Relaxed structures from a DFT study of Ta in place of Nb at the 180° domain wall on (11-20) in R3c LiNbO3

They can include metastable forms and reference structures, such as a clean host or a free molecule. Learned potentials proposed many of the starting structures, and made any amorphous part.

The defect with the wall at one place (Li44Nb43O132Ta), relaxed in r2SCAN+rVV10:
220
Lattice="9.2254 2.9541 0 -9.2254 5.9081 0 4.6119 1.4767 28.1051" pbc="T T T"
O -1.567 2.262 0.29
O 3.053 4.898 0.336
O -6.18 5.216 0.29
O -1.56 7.852 0.336
O 3.151 2.049 0.623
O -1.462 5.003 0.622
Nb 4.097 3.544 1.242
Nb -0.516 6.499 1.242
Nb -2.808 3.519 1.303
Li 0.188 3.573 1.326
Li 7.058 3.581 1.293
Nb -7.421 6.473 1.303
Li -4.423 6.527 1.326
Li 2.445 6.535 1.293
O 5.473 4.986 1.957
O 0.861 7.94 1.956
O 5.455 2.274 2.209
O 0.841 5.228 2.209
O 0.88 1.933 2.26
O -3.733 4.887 2.26
O -1.419 3.397 2.821
O -6.032 6.351 2.821
O 3.189 3.758 2.926
O -1.423 6.712 2.926
O 7.787 3.508 3.162
O 3.174 6.463 3.162
Nb -0.525 2.041 3.829
Li 2.497 2.082 3.817
Nb -5.137 4.995 3.828
Li -2.115 5.035 3.818
Nb 1.775 4.996 3.832
Li 4.767 4.982 3.837
Li 0.154 7.935 3.838
Nb -2.837 7.95 3.833
O 0.886 3.488 4.5
O -3.726 6.442 4.5
O 0.879 0.77 4.731
O -3.734 3.724 4.731
O 5.517 3.391 4.836
O 0.904 6.345 4.837
O 3.207 4.878 5.399
O -1.406 7.831 5.4
O -1.417 2.258 5.472
O -6.029 5.213 5.472
O 3.193 2.015 5.719
O -1.419 4.968 5.721
Nb 1.769 0.582 6.386
Nb -2.844 3.535 6.387
Li 0.169 3.539 6.391
Nb 4.081 3.533 6.382
Li 7.083 3.535 6.377
Li -4.445 6.491 6.388
Nb -0.531 6.485 6.384
Li 2.469 6.489 6.38
O 5.506 4.971 7.053
O 0.894 7.927 7.053
O 5.503 2.247 7.294
O 0.893 5.205 7.3
O 0.891 1.919 7.377
O -3.722 4.873 7.376
O -1.415 3.396 7.952
O 3.195 3.725 8.032
O -6.028 6.351 7.952
O -1.415 6.68 8.034
O 7.812 3.495 8.276
O 3.2 6.45 8.276
Nb -0.538 2.058 8.943
Li 2.473 2.059 8.939
Nb 6.385 2.056 8.945
Nb -5.151 5.013 8.943
Li -2.141 5.015 8.939
Li 0.164 7.968 8.948
Nb 1.779 5.008 8.951
Li 4.775 5.012 8.954
O 0.885 3.493 9.61
O -3.727 6.446 9.609
O 5.512 3.402 9.927
O 10.113 3.736 9.855
O 0.898 6.356 9.933
O 5.503 6.692 9.855
O 3.212 4.868 10.491
O -1.402 7.823 10.494
O 7.797 5.203 10.597
O 3.183 8.156 10.597
O 3.187 2.011 10.826
O -1.421 4.968 10.831
Nb 4.082 3.512 11.502
Li 7.07 3.511 11.485
Li 0.189 3.559 11.514
Li -4.421 6.517 11.511
Nb -0.526 6.474 11.489
Li 2.472 6.459 11.497
Nb 6.391 6.473 11.501
Nb 1.78 9.427 11.5
O 5.477 4.989 12.167
O 0.865 7.942 12.169
O 5.49 2.286 12.397
O 0.88 5.239 12.406
O 0.879 1.919 12.506
O -3.73 4.875 12.504
O -1.428 3.41 13.069
O 3.143 3.753 13.118
O -6.045 6.365 13.069
O -1.472 6.713 13.121
O 7.77 3.51 13.382
O 3.167 6.469 13.384
Li 2.494 2.1 14.006
Li -2.125 5.05 14.006
Nb 8.73 5.009 14.035
Li 4.752 5.063 14.036
Li 0.168 8.018 14.039
Nb 4.119 7.968 14.035
Ta 6.433 2.073 14.075
Nb 1.795 5.035 14.088
O 0.843 3.529 14.703
O -3.769 6.478 14.698
O 5.361 3.415 14.99
O 9.965 3.743 15.038
O 0.743 6.379 14.996
O 5.354 6.694 15.04
O 3.075 4.858 15.623
O -1.542 7.816 15.625
O 7.684 5.179 15.67
O 3.069 8.133 15.673
O 2.968 2.12 15.957
O -1.641 5.072 15.955
Li 8.287 3.538 16.627
Nb 4.325 3.598 16.624
Li -3.298 6.505 16.647
Li 3.673 6.49 16.626
Nb 6.634 6.533 16.576
Nb -0.3 6.555 16.642
Nb 2.024 9.485 16.579
Li 1.332 3.551 16.655
O 5.262 5.088 17.287
O 0.646 8.047 17.288
O 9.894 4.85 17.543
O 5.281 7.802 17.543
O 5.239 2.232 17.591
O 0.628 5.189 17.588
O 2.929 3.729 18.15
O -1.686 6.68 18.153
O 7.546 6.317 18.261
O 2.934 9.273 18.261
O 7.56 3.616 18.495
O 2.946 6.572 18.494
Li 3.624 2.093 19.147
Nb 6.641 2.131 19.162
Li -0.987 5.043 19.153
Nb 2.035 5.08 19.159
Li 5.961 5.091 19.169
Nb 8.959 5.081 19.164
Li 1.35 8.043 19.171
Nb 4.346 8.033 19.166
O 0.625 3.633 19.832
O -3.988 6.584 19.834
O 5.238 3.396 20.061
O 0.624 6.35 20.06
O 9.833 3.732 20.173
O 5.221 6.684 20.173
O 7.532 5.197 20.738
O 2.919 8.15 20.737
O 2.931 4.868 20.798
O -1.683 7.82 20.797
O 2.926 2.148 21.048
O -1.687 5.101 21.049
Li 1.35 3.584 21.727
Nb 4.347 3.587 21.723
Li 8.27 3.584 21.709
Li -3.262 6.536 21.728
Nb -0.264 6.54 21.72
Li 3.656 6.538 21.71
Nb 6.654 6.541 21.715
Nb 2.041 9.496 21.714
O 5.234 5.101 22.388
O 0.62 8.055 22.387
O 9.848 4.866 22.639
O 5.235 7.819 22.638
O 5.225 2.241 22.698
O 0.613 5.195 22.698
O 2.915 3.731 23.262
O -1.698 6.685 23.262
O 7.545 6.351 23.376
O 2.932 9.305 23.375
O 7.544 3.631 23.601
O 2.931 6.585 23.602
Li 3.657 2.138 24.266
Li 5.931 5.043 24.288
Li -0.956 5.093 24.265
Nb 2.04 5.081 24.272
Nb 8.949 5.085 24.276
Nb -2.571 8.034 24.271
Li 1.317 7.998 24.287
Nb 4.336 8.039 24.276
O 0.642 3.615 24.942
O -3.971 6.57 24.941
O 5.24 3.362 25.176
O 0.628 6.316 25.176
O 9.845 3.726 25.285
O 5.232 6.68 25.285
O 7.545 5.187 25.844
O 2.933 8.141 25.844
O 2.976 4.847 25.892
O -1.636 7.801 25.893
O 12.18 5.09 26.146
O 7.568 8.044 26.145
Li 1.37 3.54 26.81
Li 8.24 3.55 26.777
Nb 11.234 3.603 26.799
Li -3.243 6.494 26.81
Li 3.628 6.503 26.776
Nb 6.622 6.558 26.8
Nb 4.332 3.576 26.861
Nb -0.282 6.53 26.862
O 5.278 5.072 27.48
O 0.665 8.025 27.481
O 5.377 2.222 27.766
O 9.996 4.859 27.813
O 0.764 5.176 27.766
O 5.384 7.813 27.813

The defect with the wall at one place (Li44Nb43O132Ta), relaxed in r2SCAN+rVV10:
220
Lattice="9.2254 2.9541 0 -9.2254 5.9081 0 4.6119 1.4767 28.1051" pbc="T T T"
O -1.567 2.264 0.292
O 3.057 4.898 0.334
O -6.18 5.216 0.292
O -1.556 7.852 0.334
O 3.151 2.049 0.622
O -1.462 5.003 0.621
Nb 4.099 3.542 1.246
Nb -0.516 6.498 1.245
Nb -2.809 3.519 1.3
Li 0.188 3.572 1.326
Li 7.061 3.582 1.294
Nb -7.423 6.473 1.3
Li -4.424 6.525 1.326
Li 2.448 6.536 1.295
O 5.473 4.985 1.956
O 0.86 7.939 1.956
O 5.456 2.274 2.207
O 0.843 5.228 2.207
O 0.882 1.934 2.261
O -3.731 4.887 2.261
O -1.419 3.397 2.821
O -6.032 6.351 2.821
O 3.189 3.758 2.925
O -1.423 6.711 2.925
O 7.787 3.506 3.163
O 3.174 6.461 3.163
Nb -0.524 2.041 3.827
Li 2.494 2.079 3.817
Nb -5.136 4.995 3.827
Li -2.117 5.032 3.818
Nb 1.774 4.998 3.833
Li 4.769 4.985 3.837
Li 0.156 7.938 3.838
Nb -2.837 7.952 3.834
O 0.887 3.489 4.501
O -3.726 6.443 4.5
O 0.881 0.769 4.73
O -3.732 3.723 4.731
O 5.514 3.391 4.836
O 0.901 6.344 4.838
O 3.203 4.879 5.402
O -1.409 7.832 5.402
O -1.415 2.257 5.471
O -6.027 5.212 5.471
O 3.193 2.017 5.718
O -1.418 4.969 5.721
Nb 1.771 0.581 6.386
Nb -2.843 3.534 6.388
Li 0.166 3.536 6.392
Nb 4.078 3.535 6.383
Li 7.086 3.539 6.38
Li -4.45 6.487 6.389
Nb -0.533 6.487 6.385
Li 2.471 6.493 6.383
O 5.508 4.968 7.052
O 0.896 7.923 7.051
O 5.498 2.245 7.297
O 0.889 5.202 7.304
O 0.894 1.918 7.372
O -3.718 4.872 7.372
O -1.411 3.393 7.947
O -6.024 6.348 7.947
O 3.2 3.725 8.039
O -1.41 6.681 8.041
O 7.81 3.487 8.28
O 3.199 6.442 8.281
Nb -0.537 2.054 8.944
Li 2.48 2.055 8.943
Nb 6.381 2.055 8.942
Nb -5.149 5.01 8.945
Li -2.135 5.011 8.942
Li 0.175 7.965 8.944
Nb 1.776 5.006 8.95
Li 4.783 5.009 8.952
O 0.89 3.487 9.609
O -3.721 6.441 9.607
O 10.119 3.726 9.845
O 5.508 6.683 9.846
O 5.509 3.392 9.94
O 0.895 6.347 9.944
O 3.205 4.866 10.514
O -1.411 7.825 10.515
O 7.804 5.2 10.588
O 3.191 8.153 10.589
O 3.2 2.01 10.836
O -1.409 4.97 10.837
Li 0.164 3.539 11.509
Nb 4.081 3.524 11.511
Li 7.074 3.534 11.494
Nb 10.996 3.534 11.503
Li -4.444 6.501 11.511
Nb -0.531 6.489 11.494
Li 2.481 6.485 11.505
Nb 6.381 6.488 11.503
O 5.495 4.976 12.169
O 0.884 7.926 12.17
O 5.501 2.268 12.418
O 0.891 5.216 12.42
O 0.893 1.924 12.485
O -3.718 4.88 12.483
O -6.024 6.345 13.049
O -1.407 3.39 13.051
O 3.18 3.724 13.158
O -1.435 6.683 13.157
O 7.796 3.488 13.391
O 3.193 6.447 13.395
Li 2.458 2.03 14.049
Li -2.16 4.98 14.054
Nb 1.785 5.001 14.063
Li 4.801 5.038 14.073
Nb 8.695 5.004 14.058
Ta -2.798 7.949 14.062
Li 0.214 7.989 14.074
Nb 4.086 7.964 14.058
O 0.863 3.511 14.724
O -3.749 6.46 14.718
O 10.105 3.761 14.962
O 5.496 6.712 14.964
O 5.497 3.396 15.069
O 0.884 6.357 15.067
O 3.184 4.891 15.628
O -1.435 7.843 15.621
O 7.76 5.229 15.679
O 3.146 8.185 15.683
O 3.161 2.033 15.93
O -1.449 4.989 15.929
Nb 4.119 3.514 16.57
Nb 11.017 3.542 16.645
Li 0.14 3.581 16.594
Li 7.109 3.576 16.568
Li -4.463 6.534 16.585
Nb -0.499 6.465 16.593
Li 2.5 6.527 16.561
Nb 6.398 6.499 16.647
O 5.456 5.005 17.268
O 0.838 7.961 17.265
O 5.344 2.264 17.599
O 9.972 4.899 17.553
O 0.731 5.223 17.592
O 5.356 7.854 17.554
O 3.068 3.708 18.22
O 7.693 6.34 18.181
O -1.55 6.661 18.222
O 3.075 9.293 18.185
O 7.581 3.6 18.515
O 2.967 6.554 18.512
Nb 2.033 5.051 19.135
Nb -2.594 8.016 19.137
Li 3.673 2.074 19.179
Li -0.933 5.026 19.187
Li 5.923 5.027 19.223
Nb 8.929 5.085 19.19
Li 1.313 7.977 19.217
Nb 4.312 8.04 19.193
O 0.653 3.613 19.846
O -3.963 6.565 19.85
O 5.274 3.37 20.099
O 0.661 6.323 20.096
O 9.852 3.714 20.155
O 5.239 6.667 20.156
O 7.541 5.205 20.712
O 2.927 8.158 20.714
O 2.94 4.848 20.811
O -1.674 7.798 20.811
O 2.944 2.137 21.048
O -1.668 5.089 21.05
Li 1.357 3.613 21.733
Nb 4.343 3.602 21.732
Li 8.243 3.569 21.703
Nb 11.254 3.608 21.717
Li 3.632 6.524 21.704
Li -3.252 6.565 21.732
Nb -0.267 6.559 21.724
Nb 6.642 6.561 21.716
O 5.244 5.104 22.396
O 0.631 8.059 22.395
O 9.855 4.867 22.628
O 5.243 7.82 22.628
O 5.218 2.244 22.72
O 0.605 5.2 22.72
O 2.911 3.723 23.273
O -1.702 6.677 23.275
O 7.55 6.343 23.364
O 2.937 9.299 23.363
O 7.55 3.627 23.598
O 2.937 6.582 23.598
Li 3.666 2.136 24.262
Li 5.939 5.044 24.291
Li -0.947 5.091 24.259
Nb 2.036 5.083 24.267
Nb 8.948 5.084 24.278
Nb -2.574 8.034 24.268
Li 1.325 7.999 24.289
Nb 4.338 8.037 24.278
O 0.64 3.61 24.944
O -3.973 6.565 24.944
O 5.246 3.366 25.182
O 0.634 6.321 25.183
O 9.849 3.725 25.279
O 5.237 6.68 25.278
O 7.548 5.189 25.836
O 2.936 8.143 25.837
O 2.972 4.847 25.895
O -1.64 7.801 25.898
O 12.184 5.089 26.144
O 7.572 8.043 26.143
Li 1.37 3.543 26.809
Li 8.236 3.552 26.776
Nb 11.236 3.607 26.8
Li -3.244 6.497 26.809
Li 3.624 6.505 26.775
Nb 6.625 6.562 26.804
Nb 4.329 3.583 26.858
Nb -0.284 6.537 26.86
O 5.28 5.075 27.48
O 0.667 8.028 27.481
O 5.373 2.225 27.768
O 9.998 4.859 27.809
O 0.761 5.178 27.768
O 5.386 7.812 27.809
